Relaxed surfaces of Sc2Ni2CoSi (Cmcm)

Miller indices refer to the conventional cell with roughly a = 5.0 Å, b = 8.6 Å, c = 7.6 Å. A slab's termination, or an adsorbate's site, needn't be the most stable one. Unless it was free, the lattice is the bulk crystal's, which may come from another functional.

A (112) slab with N added as an adsorbate (6 Co, 1 N, 12 Ni, 12 Sc and 6 Si atoms), relaxed in RPBE with the first 21 atoms held:
37
Lattice="5.0674 0 0 -0.086 11.6425 0 0 0 23.275" pbc="T T F"
Sc 0.072 2.696 6.382
Ni 1.325 0.129 6.812
Co 3.882 0.163 6.889
Sc 2.489 9.152 6.911
Ni 0.037 5.363 7.224
Si 0.023 7.649 7.465
Si 2.583 1.908 7.582
Ni -0.03 9.992 7.859
Sc 2.542 6.047 7.957
Co 1.286 3.601 8.474
Ni 3.87 3.63 8.498
Sc 0.037 1.042 8.899
Sc 2.531 11.02 9.131
Co 1.306 8.403 9.331
Ni 3.77 8.376 9.334
Sc 0.033 5.772 9.757
Ni 2.599 2.009 10.027
Si 2.577 4.381 10.388
Si 0 10.202 10.388
Ni 2.554 6.753 10.748
Sc 0.053 2.989 11.018
Ni 1.363 0.37 11.356
Co 3.832 0.36 11.365
Sc 2.53 9.447 11.737
Sc 0.05 7.714 11.873
Ni 1.304 5.122 12.268
Co 3.9 5.14 12.317
Sc 2.675 2.798 12.907
Ni 0.001 10.363 12.88
Si 2.577 6.846 13.186
Si 4.945 0.993 13.26
Ni 0.193 3.325 13.608
Co 1.252 8.567 13.9
Ni 3.813 8.608 13.991
Sc 2.239 11.507 14.002
N 1.309 1.691 14.119
Sc 0.013 6.027 14.375

A (112) slab with N added as an adsorbate (6 Co, 1 N, 12 Ni, 12 Sc and 6 Si atoms), relaxed in RPBE with the first 21 atoms held:
37
Lattice="5.0674 0 0 -0.086 11.6425 0 0 0 23.275" pbc="T T F"
Sc 0.072 2.696 6.382
Ni 1.325 0.129 6.812
Co 3.882 0.163 6.889
Sc 2.489 9.152 6.911
Ni 0.037 5.363 7.224
Si 0.023 7.649 7.465
Si 2.583 1.908 7.582
Ni -0.03 9.992 7.859
Sc 2.542 6.047 7.957
Co 1.286 3.601 8.474
Ni 3.87 3.63 8.498
Sc 0.037 1.042 8.899
Sc 2.531 11.02 9.131
Co 1.306 8.403 9.331
Ni 3.77 8.376 9.334
Sc 0.033 5.772 9.757
Ni 2.599 2.009 10.027
Si 2.577 4.381 10.388
Si 0 10.202 10.388
Ni 2.554 6.753 10.748
Sc 0.053 2.989 11.018
Ni 1.398 0.418 11.44
Co 3.881 0.393 11.411
Sc 2.549 9.561 11.846
Sc 0.047 7.723 11.87
Ni 1.251 5.101 12.25
Co 3.854 5.113 12.274
Sc 2.614 2.772 12.782
Ni 0.027 10.375 12.867
Si 2.562 6.765 13.171
Si 0.068 1.085 13.309
Ni 0.045 3.363 13.565
Co 1.243 8.391 14.015
Ni 3.857 8.47 14.069
N 2.465 9.713 14.084
Sc 2.535 11.633 14.098
Sc -0.02 5.946 14.412

A (112) slab (6 Co, 12 Ni, 12 Sc and 6 Si atoms), relaxed in RPBE with the first 21 atoms held:
36
Lattice="5.0674 0 0 -0.086 11.6425 0 0 0 23.275" pbc="T T F"
Sc 0.072 2.696 6.382
Ni 1.325 0.129 6.812
Co 3.882 0.163 6.889
Sc 2.489 9.152 6.911
Ni 0.037 5.363 7.224
Si 0.023 7.649 7.465
Si 2.583 1.908 7.582
Ni -0.03 9.992 7.859
Sc 2.542 6.047 7.957
Co 1.286 3.601 8.474
Ni 3.87 3.63 8.498
Sc 0.037 1.042 8.899
Sc 2.531 11.02 9.131
Co 1.306 8.403 9.331
Ni 3.77 8.376 9.334
Sc 0.033 5.772 9.757
Ni 2.599 2.009 10.027
Si 2.577 4.381 10.388
Si 0 10.202 10.388
Ni 2.554 6.753 10.748
Sc 0.053 2.989 11.018
Ni 1.384 0.384 11.439
Co 3.848 0.362 11.452
Sc 2.534 9.384 11.646
Sc 0.048 7.72 11.878
Ni 1.283 5.131 12.278
Co 3.869 5.159 12.3
Sc 2.614 2.714 12.817
Ni 0.034 10.416 12.918
Si 2.572 6.852 13.195
Si 0.072 1.115 13.311
Ni 0.051 3.402 13.553
Co 1.281 8.604 13.885
Sc 2.579 11.255 13.864
Ni 3.836 8.629 13.962
Sc 0.014 6.066 14.394

A (011) slab with N added as an adsorbate (6 Co, 1 N, 12 Ni, 12 Sc and 6 Si atoms), relaxed in RPBE with the first 21 atoms held:
37
Lattice="5.0243 0 0 0 11.6988 0 0 0 23.325" pbc="T T F"
Sc 0 11.582 6.387
Ni 1.237 2.524 6.831
Ni 3.788 2.524 6.831
Sc 2.512 5.102 6.887
Co 0 8.866 7.289
Si 0 6.601 7.455
Si 2.512 0.757 7.627
Co 0 4.293 7.907
Sc 2.512 8.243 7.959
Ni 1.236 10.682 8.475
Ni 3.789 10.682 8.475
Sc 0 1.563 8.943
Sc 2.512 3.258 9.147
Ni 1.29 5.928 9.373
Ni 3.734 5.928 9.373
Sc 0 8.527 9.729
Co 2.512 0.592 10.019
Si 0 4.084 10.413
Si 2.512 9.933 10.413
Co 2.512 7.576 10.806
Sc 0 11.34 11.096
Ni 1.323 2.241 11.383
Ni 3.776 2.235 11.356
Sc 2.524 4.842 11.765
Sc 5.021 6.598 11.889
Ni 3.77 9.198 12.341
Ni 1.21 9.196 12.353
Co 0.014 3.928 12.86
Sc 2.417 11.562 12.942
Si 2.505 7.416 13.192
Si 0.217 1.695 13.34
Co 4.861 11.072 13.615
Ni 1.242 5.66 14.015
Ni 3.793 5.67 14.011
Sc 2.847 2.794 14.054
N 3.824 0.932 14.17
Sc 0 8.351 14.416

A (011) slab with N added as an adsorbate (6 Co, 1 N, 12 Ni, 12 Sc and 6 Si atoms), relaxed in RPBE with the first 21 atoms held:
37
Lattice="5.0243 0 0 0 11.6988 0 0 0 23.325" pbc="T T F"
Sc 0 11.582 6.387
Ni 1.237 2.524 6.831
Ni 3.788 2.524 6.831
Sc 2.512 5.102 6.887
Co 0 8.866 7.289
Si 0 6.601 7.455
Si 2.512 0.757 7.627
Co 0 4.293 7.907
Sc 2.512 8.243 7.959
Ni 1.236 10.682 8.475
Ni 3.789 10.682 8.475
Sc 0 1.563 8.943
Sc 2.512 3.258 9.147
Ni 1.29 5.928 9.373
Ni 3.734 5.928 9.373
Sc 0 8.527 9.729
Co 2.512 0.592 10.019
Si 0 4.084 10.413
Si 2.512 9.933 10.413
Co 2.512 7.576 10.806
Sc 0 11.34 11.096
Ni 1.289 2.23 11.416
Ni 3.724 2.235 11.413
Sc 2.531 4.905 11.656
Sc 0.037 6.612 11.902
Ni 3.846 9.142 12.278
Ni 1.31 9.18 12.379
Co 0.007 3.864 12.896
Si 2.588 7.349 13.163
Sc 2.506 11.42 13.206
Si 4.994 1.563 13.321
Co 4.992 11.034 13.593
Sc 2.435 3.056 13.892
Ni 1.263 5.637 13.986
Ni 3.81 5.594 14
N 1.25 9.944 14.25
Sc 0.113 8.302 14.556

A (011) slab (6 Co, 12 Ni, 12 Sc and 6 Si atoms), relaxed in RPBE with the first 21 atoms held:
36
Lattice="5.0243 0 0 0 11.6988 0 0 0 23.325" pbc="T T F"
Sc 0 11.582 6.387
Ni 1.237 2.524 6.831
Ni 3.788 2.524 6.831
Sc 2.512 5.102 6.887
Co 0 8.866 7.289
Si 0 6.601 7.455
Si 2.512 0.757 7.627
Co 0 4.293 7.907
Sc 2.512 8.243 7.959
Ni 1.236 10.682 8.475
Ni 3.789 10.682 8.475
Sc 0 1.563 8.943
Sc 2.512 3.258 9.147
Ni 1.29 5.928 9.373
Ni 3.734 5.928 9.373
Sc 0 8.527 9.729
Co 2.512 0.592 10.019
Si 0 4.084 10.413
Si 2.512 9.933 10.413
Co 2.512 7.576 10.806
Sc 0 11.34 11.096
Ni 1.286 2.239 11.451
Ni 3.733 2.24 11.453
Sc 2.513 4.91 11.679
Sc 5.023 6.606 11.887
Ni 3.789 9.186 12.349
Ni 1.236 9.188 12.352
Co 5.013 3.873 12.927
Sc 2.514 11.627 12.864
Si 2.509 7.413 13.196
Si 0.007 1.568 13.371
Co 5.024 10.999 13.543
Sc 2.538 3.062 13.939
Ni 1.231 5.644 13.992
Ni 3.78 5.649 14
Sc 5.022 8.292 14.438
